Relaxed structures from a DFT study of Sc on Ru's site in Ru (P63/mmc)

They can include metastable forms and reference structures, such as a clean host or a free molecule. Learned potentials proposed many of the starting structures, and made any amorphous part.

A periodic cell (Ru215Sc), relaxed in r2SCAN:
216
Lattice="12.1703 -7.0265 0 0 -14.0531 0 0 0 -17.0541" pbc="T T T"
Ru 5.41 -17.175 -15.988
Ru 8.116 -17.177 -15.988
Ru 10.788 -17.136 -15.988
Ru 4.055 -14.833 -15.988
Ru 6.761 -14.835 -15.988
Ru 9.468 -14.829 -15.988
Sc 0 -12.492 -15.988
Ru 2.754 -12.486 -15.988
Ru 5.412 -12.495 -15.988
Ru 8.114 -12.492 -15.988
Ru 10.819 -12.491 -15.988
Ru 4.054 -10.151 -15.988
Ru 1.382 -10.11 -15.988
Ru 6.76 -10.149 -15.988
Ru 9.461 -10.15 -15.988
Ru 10.799 -7.853 -15.988
Ru 0 -7.809 -15.988
Ru 2.703 -7.803 -15.988
Ru 5.409 -7.809 -15.988
Ru 8.115 -7.806 -15.988
Ru 1.351 -5.464 -15.988
Ru 4.057 -5.465 -15.988
Ru 6.758 -5.469 -15.988
Ru 9.417 -5.459 -15.988
Ru 0 -3.12 -15.988
Ru 2.709 -3.123 -15.988
Ru 1.372 -0.826 -15.988
Ru 9.477 -17.963 -13.861
Ru 5.408 -15.614 -13.856
Ru 8.114 -15.615 -13.855
Ru 6.768 -13.274 -13.855
Ru 9.464 -13.265 -13.855
Ru 2.693 -10.937 -13.861
Ru 5.409 -10.93 -13.855
Ru 8.108 -10.935 -13.855
Ru 10.819 -10.93 -13.855
Ru 4.057 -8.589 -13.855
Ru 6.762 -8.588 -13.856
Ru 0 -6.247 -13.856
Ru 2.706 -6.239 -13.855
Ru 5.402 -6.248 -13.855
Ru 1.352 -3.903 -13.855
Ru 4.062 -3.909 -13.855
Ru 6.762 -3.903 -13.855
Ru 0 -1.548 -13.861
Ru 10.815 -15.61 -13.848
Ru 1.377 -13.287 -13.801
Ru 4.062 -13.272 -13.848
Ru 0 -10.901 -13.801
Ru 1.355 -8.583 -13.848
Ru 9.463 -8.593 -13.848
Ru 10.793 -6.26 -13.801
Ru 8.108 -6.246 -13.848
Ru 2.707 -1.566 -13.848
Ru 5.409 -17.174 -11.724
Ru 8.115 -17.177 -11.726
Ru 10.807 -17.171 -11.708
Ru 4.058 -14.835 -11.721
Ru 6.76 -14.835 -11.724
Ru 9.464 -14.83 -11.722
Ru 0 -12.492 -11.735
Ru 2.715 -12.484 -11.708
Ru 5.413 -12.492 -11.722
Ru 8.114 -12.492 -11.723
Ru 10.819 -12.492 -11.724
Ru 4.056 -10.15 -11.726
Ru 9.464 -10.153 -11.722
Ru 1.364 -10.144 -11.708
Ru 6.761 -10.148 -11.724
Ru 0 -7.806 -11.721
Ru 2.707 -7.804 -11.722
Ru 5.41 -7.808 -11.724
Ru 8.112 -7.808 -11.721
Ru 10.819 -7.82 -11.708
Ru 1.351 -5.466 -11.724
Ru 4.057 -5.465 -11.723
Ru 6.757 -5.465 -11.722
Ru 9.455 -5.458 -11.708
Ru 0 -3.122 -11.726
Ru 2.707 -3.127 -11.722
Ru 1.351 -0.793 -11.708
Ru 9.466 -17.957 -9.595
Ru 5.41 -15.615 -9.591
Ru 8.113 -15.614 -9.593
Ru 10.816 -15.61 -9.588
Ru 1.353 -13.273 -9.592
Ru 4.061 -13.273 -9.588
Ru 6.762 -13.274 -9.592
Ru 9.466 -13.271 -9.592
Ru 0 -10.93 -9.592
Ru 2.705 -10.93 -9.595
Ru 5.409 -10.93 -9.593
Ru 8.112 -10.93 -9.592
Ru 10.818 -10.93 -9.593
Ru 1.354 -8.584 -9.588
Ru 4.057 -8.588 -9.593
Ru 6.76 -8.589 -9.591
Ru 9.463 -8.591 -9.588
Ru 0 -6.245 -9.591
Ru 2.704 -6.244 -9.592
Ru 5.408 -6.247 -9.592
Ru 8.109 -6.246 -9.588
Ru 10.817 -6.246 -9.592
Ru 1.352 -3.904 -9.593
Ru 4.058 -3.904 -9.592
Ru 6.761 -3.904 -9.593
Ru 0 -1.562 -9.595
Ru 2.707 -1.565 -9.588
Ru 8.114 -17.176 -7.461
Ru 10.816 -17.176 -7.461
Ru 4.058 -14.835 -7.461
Ru 6.761 -14.835 -7.461
Ru 9.465 -14.833 -7.461
Ru 0 -12.492 -7.461
Ru 2.705 -12.49 -7.461
Ru 5.41 -12.492 -7.461
Ru 8.114 -12.492 -7.461
Ru 10.819 -12.491 -7.461
Ru 9.465 -10.15 -7.461
Ru 1.354 -10.149 -7.461
Ru 4.056 -10.15 -7.461
Ru 6.761 -10.149 -7.461
Ru 0 -7.806 -7.461
Ru 2.705 -7.806 -7.461
Ru 5.409 -7.808 -7.461
Ru 8.112 -7.808 -7.461
Ru 10.819 -7.809 -7.461
Ru 1.352 -5.465 -7.461
Ru 4.057 -5.465 -7.461
Ru 6.76 -5.465 -7.461
Ru 9.465 -5.464 -7.461
Ru 0 -3.122 -7.461
Ru 2.705 -3.124 -7.461
Ru 5.41 -3.123 -7.461
Ru 1.351 -0.782 -7.461
Ru 9.466 -17.957 -5.328
Ru 5.41 -15.615 -5.331
Ru 8.113 -15.614 -5.33
Ru 10.816 -15.61 -5.334
Ru 1.353 -13.273 -5.33
Ru 4.061 -13.273 -5.334
Ru 6.762 -13.274 -5.331
Ru 9.466 -13.271 -5.331
Ru 0 -10.93 -5.33
Ru 2.705 -10.93 -5.328
Ru 5.409 -10.93 -5.33
Ru 8.112 -10.93 -5.331
Ru 10.818 -10.93 -5.33
Ru 1.354 -8.584 -5.334
Ru 4.057 -8.588 -5.33
Ru 6.76 -8.589 -5.331
Ru 9.463 -8.591 -5.334
Ru 0 -6.245 -5.331
Ru 2.704 -6.244 -5.331
Ru 5.408 -6.247 -5.331
Ru 8.109 -6.246 -5.334
Ru 10.817 -6.246 -5.33
Ru 1.352 -3.904 -5.33
Ru 4.058 -3.904 -5.331
Ru 6.761 -3.904 -5.33
Ru 0 -1.562 -5.328
Ru 2.707 -1.565 -5.334
Ru 5.409 -17.174 -3.199
Ru 8.115 -17.177 -3.196
Ru 10.807 -17.171 -3.215
Ru 4.058 -14.835 -3.201
Ru 6.76 -14.835 -3.199
Ru 9.464 -14.83 -3.201
Ru 0 -12.492 -3.187
Ru 2.715 -12.484 -3.215
Ru 5.413 -12.492 -3.201
Ru 8.114 -12.492 -3.199
Ru 10.819 -12.492 -3.199
Ru 4.056 -10.15 -3.196
Ru 9.464 -10.153 -3.201
Ru 1.364 -10.144 -3.215
Ru 6.761 -10.148 -3.199
Ru 0 -7.806 -3.201
Ru 2.707 -7.804 -3.201
Ru 5.41 -7.808 -3.199
Ru 8.112 -7.808 -3.201
Ru 10.819 -7.82 -3.215
Ru 1.351 -5.466 -3.199
Ru 4.057 -5.465 -3.199
Ru 6.757 -5.465 -3.201
Ru 9.455 -5.458 -3.215
Ru 0 -3.122 -3.196
Ru 2.707 -3.127 -3.201
Ru 1.351 -0.793 -3.215
Ru 9.477 -17.963 -1.062
Ru 5.408 -15.614 -1.066
Ru 8.114 -15.615 -1.068
Ru 10.815 -15.61 -1.075
Ru 1.377 -13.287 -1.121
Ru 4.062 -13.272 -1.075
Ru 6.768 -13.274 -1.067
Ru 9.464 -13.265 -1.067
Ru 0 -10.901 -1.121
Ru 2.693 -10.937 -1.062
Ru 5.409 -10.93 -1.068
Ru 8.108 -10.935 -1.067
Ru 10.819 -10.93 -1.068
Ru 1.355 -8.583 -1.075
Ru 4.057 -8.589 -1.068
Ru 6.762 -8.588 -1.066
Ru 9.463 -8.593 -1.075
Ru 10.793 -6.26 -1.121
Ru 0 -6.247 -1.066
Ru 2.706 -6.239 -1.067
Ru 5.402 -6.248 -1.067
Ru 8.108 -6.246 -1.075
Ru 1.352 -3.903 -1.068
Ru 4.062 -3.909 -1.067
Ru 6.762 -3.903 -1.068
Ru 2.707 -1.566 -1.075
Ru 0 -1.548 -1.062
